Relaxed structures: R3m MoS2(0001) on P3121 GeO2(10-10)

6 cells of MoS2(0001) on 2 of GeO2(10-10), with [10-10] along [0001]; the film is strained by +3.4% and +2.7% in the plane and −1.3% along its normal. The learned potential PET-MAD placed the film on the substrate, for up to three pairs of terminations. DFT then relaxed up to 6 Å on each side of the interface, with the rest of the substrate held and the rest of the film rigid, and the same atoms of each slab alone.

The interface (30 Ge, 24 Mo, 60 O and 48 S atoms), relaxed in r2SCAN+rVV10:
162
Lattice="0 5.6507 0 -9.855 0 0 0 0 57.6" pbc="T T F"
O -5.859 3.271 6.733
O -0.931 3.271 6.733
O -6.404 0.461 6.771
O -1.477 0.461 6.771
Ge -5.705 1.807 7.668
Ge -0.778 1.807 7.668
Ge -6.487 4.598 7.666
Ge -1.559 4.598 7.666
O -8.982 1.37 8.018
O -4.054 1.37 8.018
O -8.132 4.316 8.149
O -3.205 4.316 8.149
Ge -8.937 5.572 9.034
Ge -4.01 5.572 9.034
O -6.392 2.228 9.212
O -1.465 2.228 9.212
O -5.631 4.963 9.194
O -0.703 4.963 9.194
O -8.24 0.395 10.542
O -3.313 0.395 10.542
Ge -7.198 1.8 10.689
Ge -2.271 1.8 10.689
O -8.146 3.216 11.038
O -3.218 3.216 11.038
O -6.095 1.395 11.993
O -1.168 1.395 11.993
O -5.486 4.255 12.345
O -0.559 4.255 12.345
Ge -8.755 3.767 12.579
Ge -3.827 3.767 12.579
Ge -6.291 0 13.036
Ge -1.364 0 13.036
O -7.95 5.162 13.27
O -3.022 5.162 13.27
O -8.559 2.372 13.622
O -3.632 2.372 13.622
O -5.665 0.488 14.589
O -0.737 0.488 14.589
Ge -9.591 1.884 14.941
Ge -4.664 1.884 14.941
O -5.665 3.279 15.293
O -0.737 3.279 15.293
O -8.559 1.395 16.261
O -3.632 1.395 16.261
O -7.95 4.255 16.612
O -3.022 4.255 16.612
Ge -6.291 3.767 16.847
Ge -1.364 3.767 16.847
Ge -8.755 0 17.303
Ge -3.827 0 17.303
O -5.486 5.162 17.537
O -0.559 5.162 17.537
O -6.095 2.372 17.889
O -1.168 2.372 17.889
O -8.129 0.488 18.857
O -3.201 0.488 18.857
Ge -7.128 1.884 19.209
Ge -2.2 1.884 19.209
O -8.129 3.279 19.56
O -3.201 3.279 19.56
O -6.095 1.395 20.528
O -1.168 1.395 20.528
O -5.486 4.255 20.88
O -0.559 4.255 20.88
Ge -8.755 3.767 21.114
Ge -3.827 3.767 21.114
Ge -6.282 0.028 21.593
Ge -1.368 0.006 21.563
O -7.928 5.137 21.827
O -3.019 5.142 21.814
O -8.563 2.341 22.092
O -3.572 2.311 22.109
O -0.82 0.573 23.104
O -5.748 0.667 23.13
Ge -9.542 1.86 23.439
Ge -4.377 1.696 23.56
O -0.504 3.299 24.043
O -4.787 3.252 24.326
O -3.51 0.497 24.547
O -8.474 1.157 24.607
Ge -3.978 4.562 25.226
Ge -0.834 3.661 25.739
O -2.581 3.784 25.93
Ge -9.084 0.949 26.225
O -0.286 5.192 26.327
O -7.561 3.255 26.453
O -5.103 5.029 26.51
O -0.324 2.254 26.692
Ge -6.78 4.649 26.841
O -7.647 0.507 27.136
S -4.864 1.931 29.464
S -1.595 1.932 29.497
S -8.18 1.961 29.505
S -6.508 4.746 29.489
S -9.805 4.764 29.499
S -3.211 4.76 29.477
Mo -9.803 0.999 31.027
Mo -6.518 1.015 30.994
Mo -3.235 0.991 31.012
Mo -8.171 3.821 31.019
Mo -4.851 3.81 30.995
Mo -1.588 3.821 31.02
S -8.152 1.94 32.545
S -4.877 1.937 32.527
S -1.597 1.934 32.545
S -6.502 4.769 32.51
S -3.232 4.757 32.536
S -9.803 4.762 32.55
S -8.156 0.044 35.579
S -4.872 0.044 35.579
S -1.587 0.044 35.579
S -9.799 2.87 35.579
S -6.514 2.87 35.579
S -3.229 2.87 35.579
Mo -8.156 1.931 37.109
Mo -4.871 1.931 37.109
Mo -1.586 1.931 37.109
Mo -9.799 4.756 37.109
Mo -6.514 4.756 37.109
Mo -3.229 4.756 37.109
S -8.157 0.044 38.638
S -4.872 0.044 38.638
S -1.587 0.044 38.638
S -9.799 2.869 38.638
S -6.514 2.869 38.638
S -3.229 2.869 38.638
S -9.799 0.986 41.701
S -6.514 0.986 41.701
S -3.229 0.986 41.701
S -8.156 3.812 41.701
S -4.872 3.812 41.701
S -1.587 3.812 41.701
Mo -8.156 0.047 43.231
Mo -4.871 0.047 43.231
Mo -1.586 0.047 43.231
Mo -9.799 2.872 43.231
Mo -6.514 2.872 43.231
Mo -3.229 2.872 43.231
S -9.799 0.986 44.76
S -6.514 0.986 44.76
S -3.229 0.986 44.76
S -8.157 3.811 44.76
S -4.872 3.811 44.76
S -1.587 3.811 44.76
S -8.157 1.932 47.779
S -4.872 1.932 47.779
S -1.587 1.932 47.779
S -9.799 4.758 47.779
S -6.514 4.758 47.779
S -3.229 4.758 47.779
Mo -9.8 0.991 49.308
Mo -6.514 0.991 49.308
Mo -3.229 0.991 49.308
Mo -8.157 3.816 49.308
Mo -4.872 3.816 49.308
Mo -1.587 3.816 49.308
S -8.157 1.931 50.837
S -4.872 1.931 50.837
S -1.587 1.931 50.837
S -9.8 4.756 50.837
S -6.514 4.756 50.837
S -3.229 4.756 50.837

The strained slab of R3m MoS2(0001) alone (24 Mo and 48 S atoms), relaxed in r2SCAN+rVV10:
72
Lattice="0 5.6507 0 -9.855 0 0 0 0 34.56" pbc="T T F"
S -8.136 1.936 6.609
S -4.851 1.936 6.61
S -1.566 1.937 6.61
S -9.778 4.762 6.61
S -6.494 4.761 6.61
S -3.208 4.762 6.61
Mo -9.778 0.996 8.134
Mo -6.494 0.997 8.134
Mo -3.208 0.997 8.134
Mo -8.136 3.822 8.134
Mo -4.851 3.822 8.134
Mo -1.566 3.822 8.134
S -8.136 1.936 9.658
S -4.851 1.936 9.658
S -1.566 1.936 9.658
S -9.779 4.762 9.658
S -6.494 4.762 9.658
S -3.208 4.762 9.658
S -8.137 0.051 12.693
S -4.852 0.051 12.693
S -1.567 0.051 12.693
S -9.779 2.877 12.693
S -6.494 2.877 12.693
S -3.209 2.877 12.693
Mo -8.137 1.938 14.222
Mo -4.852 1.938 14.222
Mo -1.567 1.938 14.222
Mo -9.779 4.763 14.222
Mo -6.494 4.763 14.222
Mo -3.209 4.763 14.222
S -8.137 0.051 15.751
S -4.852 0.051 15.751
S -1.567 0.051 15.751
S -9.78 2.877 15.751
S -6.495 2.877 15.751
S -3.21 2.877 15.751
S -9.779 0.993 18.815
S -6.494 0.993 18.815
S -3.209 0.993 18.815
S -8.137 3.819 18.815
S -4.852 3.819 18.815
S -1.567 3.819 18.815
Mo -8.137 0.054 20.344
Mo -4.852 0.054 20.344
Mo -1.567 0.054 20.344
Mo -9.779 2.879 20.344
Mo -6.494 2.879 20.344
Mo -3.209 2.879 20.344
S -9.78 0.993 21.873
S -6.495 0.993 21.873
S -3.21 0.993 21.873
S -8.137 3.818 21.873
S -4.852 3.818 21.873
S -1.567 3.818 21.873
S -8.137 1.94 24.893
S -4.852 1.94 24.893
S -1.567 1.94 24.893
S -9.78 4.765 24.893
S -6.495 4.765 24.893
S -3.21 4.765 24.893
Mo -9.78 0.998 26.422
Mo -6.495 0.998 26.422
Mo -3.21 0.998 26.422
Mo -8.137 3.823 26.422
Mo -4.852 3.823 26.422
Mo -1.567 3.823 26.422
S -8.137 1.938 27.95
S -4.852 1.938 27.95
S -1.567 1.938 27.95
S -9.78 4.763 27.95
S -6.495 4.763 27.95
S -3.21 4.763 27.95

The interface (30 Ge, 24 Mo, 60 O and 48 S atoms), relaxed in r2SCAN+rVV10:
162
Lattice="0 5.6507 0 -9.855 0 0 0 0 57.6" pbc="T T F"
O -8.572 1.756 6.871
O -3.645 1.756 6.871
O -7.975 4.441 7.275
O -3.048 4.441 7.275
Ge -8.735 0.377 7.752
Ge -3.807 0.377 7.752
Ge -6.495 4.082 8.012
Ge -1.567 4.082 8.012
O -5.455 5.41 8.125
O -0.527 5.41 8.125
O -6.064 2.586 8.705
O -1.136 2.586 8.705
O -8.028 0.457 9.428
O -3.101 0.457 9.428
Ge -7.145 1.862 9.923
Ge -2.217 1.862 9.923
O -8.128 3.269 10.287
O -3.201 3.269 10.287
O -6.102 1.383 11.233
O -1.175 1.383 11.233
O -5.481 4.265 11.59
O -0.553 4.265 11.59
Ge -8.756 3.767 11.838
Ge -3.828 3.767 11.838
Ge -6.291 0 12.288
Ge -1.364 0 12.288
O -7.95 5.162 12.522
O -3.022 5.162 12.522
O -8.559 2.372 12.874
O -3.632 2.372 12.874
O -5.665 0.488 13.842
O -0.737 0.488 13.842
Ge -9.591 1.884 14.193
Ge -4.664 1.884 14.193
O -5.665 3.279 14.545
O -0.737 3.279 14.545
O -8.559 1.395 15.513
O -3.632 1.395 15.513
O -7.95 4.255 15.865
O -3.022 4.255 15.865
Ge -6.291 3.767 16.099
Ge -1.364 3.767 16.099
Ge -8.755 0 16.555
Ge -3.827 0 16.555
O -5.486 5.162 16.79
O -0.559 5.162 16.79
O -6.095 2.372 17.141
O -1.168 2.372 17.141
O -8.129 0.488 18.109
O -3.201 0.488 18.109
Ge -7.128 1.884 18.461
Ge -2.2 1.884 18.461
O -8.129 3.279 18.812
O -3.201 3.279 18.812
O -6.095 1.395 19.78
O -1.168 1.395 19.78
O -5.486 4.255 20.132
O -0.559 4.255 20.132
Ge -8.755 3.767 20.366
Ge -3.827 3.767 20.366
Ge -6.291 0 20.823
Ge -1.364 0 20.823
O -7.95 5.162 21.057
O -3.022 5.162 21.057
O -8.559 2.372 21.409
O -3.632 2.372 21.409
O -5.68 0.516 22.374
O -0.75 0.514 22.373
Ge -9.661 1.943 22.702
Ge -4.729 1.942 22.704
O -5.771 3.361 22.839
O -0.853 3.354 22.854
O -8.836 1.555 24.17
O -3.897 1.554 24.168
O -8.098 4.446 24.186
O -3.169 4.438 24.2
Ge -6.464 3.856 24.345
Ge -1.537 3.845 24.366
O -5.665 5.107 25.258
O -0.732 5.101 25.268
O -6.49 2.409 25.368
O -1.57 2.406 25.403
Ge -8.14 1.964 25.726
Ge -3.224 1.952 25.738
Ge -8.937 4.807 25.711
Ge -4.023 4.795 25.716
O -8.301 0.489 26.633
O -3.384 0.472 26.64
O -8.841 3.302 26.614
O -3.943 3.289 26.617
S -6.666 1.914 29.394
S -3.369 1.916 29.418
S -0.098 1.907 29.405
S -8.309 4.736 29.419
S -5.022 4.741 29.398
S -1.731 4.735 29.398
Mo -8.307 0.972 30.929
Mo -5.021 0.974 30.924
Mo -1.733 0.968 30.934
Mo -6.663 3.797 30.927
Mo -3.377 3.8 30.927
Mo -0.095 3.793 30.933
S -6.662 1.912 32.449
S -5.021 4.74 32.449
S -3.38 1.914 32.454
S -0.092 1.909 32.457
S -8.304 4.736 32.456
S -1.736 4.734 32.455
S -6.663 0.018 35.495
S -3.378 0.018 35.495
S -0.093 0.018 35.495
S -8.306 2.844 35.495
S -5.021 2.844 35.495
S -1.736 2.844 35.495
Mo -6.663 1.904 37.025
Mo -3.378 1.904 37.025
Mo -0.093 1.904 37.025
Mo -8.305 4.73 37.025
Mo -5.02 4.73 37.025
Mo -1.735 4.73 37.025
S -6.664 0.018 38.554
S -3.379 0.018 38.554
S -0.094 0.018 38.554
S -8.306 2.843 38.554
S -5.021 2.843 38.554
S -1.736 2.843 38.554
S -8.306 0.96 41.617
S -5.021 0.96 41.617
S -1.736 0.96 41.617
S -6.663 3.785 41.617
S -3.378 3.785 41.617
S -0.093 3.785 41.617
Mo -6.663 0.021 43.147
Mo -3.378 0.021 43.147
Mo -0.093 0.021 43.147
Mo -8.305 2.846 43.147
Mo -5.02 2.846 43.147
Mo -1.735 2.846 43.147
S -8.306 0.96 44.675
S -5.021 0.96 44.675
S -1.736 0.96 44.675
S -6.664 3.785 44.675
S -3.379 3.785 44.675
S -0.094 3.785 44.675
S -6.663 1.906 47.695
S -3.378 1.906 47.695
S -0.093 1.906 47.695
S -8.306 4.732 47.695
S -5.021 4.732 47.695
S -1.736 4.732 47.695
Mo -8.306 0.965 49.224
Mo -5.021 0.965 49.224
Mo -1.736 0.965 49.224
Mo -6.664 3.79 49.224
Mo -3.379 3.79 49.224
Mo -0.094 3.79 49.224
S -6.664 1.905 50.753
S -3.379 1.905 50.753
S -0.094 1.905 50.753
S -8.306 4.73 50.753
S -5.021 4.73 50.753
S -1.736 4.73 50.753
